Relaxed crystal structures

GaPO4 (C2221), relaxed in r2SCANh:
{"group": "C222_1", "cell": {"a": 6.998, "b": 6.971, "c": 6.892}, "sites": [["Ga", "4b", 0, 0.1852, 0.25], ["P", "4a", 0.3184, 0, 0], ["O", "8c", 0.1972, 0.0293, 0.1822], ["O", "8c", 0.4443, 0.1761, 0.9654]]}

GaSiO2(PO4) (P1), relaxed in r2SCAN:
{"group": "P1", "cell": {"a": 4.99, "b": 4.705, "c": 5.483, "alpha": 90.19, "beta": 89.47, "gamma": 116.2}, "sites": [["Si", "1a", 0.46, 0, 0], ["Ga", "1a", -0.0061, 0.4604, 0.6792], ["P", "1a", 0.5334, 0.5388, 0.3365], ["O", "1a", 0.4402, 0.3202, 0.1083], ["O", "1a", 0.5505, 0.8587, 0.2484], ["O", "1a", 0.7171, 0.0945, 0.8003], ["O", "1a", 0.1393, 0.7595, 0.9093], ["O", "1a", 0.8396, 0.5925, 0.4212], ["O", "1a", 0.2981, 0.3942, 0.5347]]}

GaPO4 (Cc), relaxed in r2SCAN:
{"group": "Cc", "cell": {"a": 4.944, "b": 8.797, "c": 8.353, "beta": 89.78}, "sites": [["P", "4a", 0, 0.8369, 0], ["Ga", "4a", -0.0012, 0.1641, 0.1267], ["O", "4a", 0.23, 0.8051, 0.118], ["O", "4a", 0.7881, 0.71, 1.0005], ["O", "4a", 0.8614, 0.9855, 0.0514], ["O", "4a", 0.1216, 0.8487, 0.8313]]}
